Relaxed structures from a DFT study of the aqueous cleavage of the Si-O bond of Si(OH)3-OAs(OH)2 (a cluster model of arsenic-doped oxide) by water; 3 further explicit waters

They can include metastable forms and fragments. Learned potentials proposed many of the starting structures.

The reactants' complex (1 As, 13 H, 10 O and 1 Si atoms, singlet), relaxed in B3LYP-D4 in a continuum of water:
25
pbc="F F F"
O 1.522 -1.738 -0.646
As 1.475 -1.398 1.132
O -0.137 -2.158 1.541
O 0.692 0.221 1.067
Si 0.755 1.632 0.23
O 2.284 2.192 0.081
O 0.114 1.419 -1.26
O -0.059 2.762 1.079
O -0.932 -1.029 -1.702
O -2.549 1.725 1.461
O -2.378 -0.929 0.603
O 3.428 0.226 -1.492
H 0.647 -1.582 -1.086
H -0.018 -3.06 1.883
H 2.847 1.602 -0.477
H -0.298 0.55 -1.489
H -0.997 2.497 1.265
H -1.368 -1.297 -2.525
H -1.612 -1.07 -0.986
H -3.217 2.141 0.895
H -2.513 0.784 1.162
H -1.649 -1.424 1.052
H -3.182 -1.449 0.751
H 2.832 -0.532 -1.3
H 4.311 -0.084 -1.24

The products' complex (1 As, 13 H, 10 O and 1 Si atoms, singlet), relaxed in B3LYP-D4 in a continuum of water:
25
pbc="F F F"
O -1.911 -2.129 0.488
As -2.316 -0.596 1.305
O -0.633 -0.225 2.021
O -2.106 0.431 -0.171
Si 0.781 -0.823 -1.904
O -0.657 -0.182 -2.333
O 1.481 -1.473 -3.234
O 0.513 -2.051 -0.851
O 0.875 1.714 0.822
O 1.527 -1.903 1.592
O -1.502 3.022 0.35
O 1.809 0.279 -1.276
H -1.081 -2.088 -0.053
H -0.734 -0.054 2.973
H -1.248 0.062 -1.571
H 1.687 -0.891 -3.981
H 1.025 -2.051 0.007
H 1.555 2.043 1.429
H 0.373 1.023 1.324
H 2.332 -1.367 1.663
H 0.791 -1.295 1.841
H -1.501 3.56 -0.457
H -0.563 2.758 0.489
H -2 1.399 0.044
H 1.501 0.837 -0.516

An intermediate (1 As, 13 H, 10 O and 1 Si atoms, singlet), relaxed in B3LYP-D4 in a continuum of water:
25
pbc="F F F"
O 1.179 -1.262 2.2
As -0.184 -0.356 3.024
O 0.261 1.277 2.255
O -1.374 -0.802 1.809
Si -1.459 -0.731 0.07
O -2.991 -1.384 0.028
O -1.249 0.911 -0.092
O -0.117 -1.683 -0.235
O 0.129 0.554 -3.244
O 1.987 -0.295 -1.486
O 2.419 1.553 0.535
O -1.678 -0.766 -1.886
H 1.871 -1.496 2.84
H 0.201 1.981 2.922
H -3.347 -1.55 0.913
H -0.867 1.31 0.715
H 0.402 -1.852 0.577
H 0.905 0.354 -2.652
H -0.002 1.513 -3.181
H 1.296 -0.862 -1.077
H 2.17 0.385 -0.794
H 2.372 2.464 0.209
H 1.657 1.467 1.157
H -1.015 -0.222 -2.425
H -2.565 -0.507 -2.183

An intermediate (1 As, 13 H, 10 O and 1 Si atoms, singlet), relaxed in B3LYP-D4 in a continuum of water:
25
pbc="F F F"
O 1.247 -0.969 2.407
As -0.309 -0.164 3.034
O 0.056 1.411 2.168
O -1.413 -0.844 1.842
Si -1.47 -0.775 0.05
O -2.734 -1.884 0.067
O -1.658 0.911 0.168
O 0.133 -1.358 -0.08
O 0.061 1.02 -2.964
O 1.791 0.138 -1.298
O 2.228 1.821 0.584
O -1.597 -0.636 -1.703
H 1.504 -1.673 3.026
H -0.583 1.471 1.409
H -2.933 -2.198 0.961
H -1.732 1.362 -0.685
H 0.585 -1.466 0.787
H 1.216 0.577 -2.026
H -0.624 0.392 -2.585
H 1.141 -0.526 -0.839
H 2.005 0.84 -0.574
H 1.503 1.65 1.242
H 3.056 1.636 1.054
H -1.669 -1.484 -2.162
H 0.195 0.747 -3.884

An intermediate (1 As, 13 H, 10 O and 1 Si atoms, singlet), relaxed in B3LYP-D4 in a continuum of water:
25
pbc="F F F"
O -1.509 1.625 1.234
As -0.816 0.196 2.143
O 0.655 1.045 2.67
O -0.048 -0.665 0.667
Si -0.987 -1.636 -0.74
O -2.328 -1.175 0.154
O -1.817 -2.405 -2.03
O -0.157 -3.005 -0.263
O -0.234 -0.538 -1.766
O 2.551 -0.427 0.372
O -0.071 2.136 -1.07
O 2.031 2.218 0.603
H -2.439 1.442 1.015
H 1.135 1.533 1.948
H -3.174 -1.424 -0.242
H -2.213 -3.26 -1.813
H 0.367 -2.909 0.544
H -0.663 2.069 -0.286
H -0.424 -0.712 -2.7
H 2.822 -0.684 -0.523
H 0.952 -0.558 0.558
H -0.063 1.208 -1.402
H 1.326 2.302 -0.097
H 2.501 3.064 0.639
H 2.601 0.558 0.388
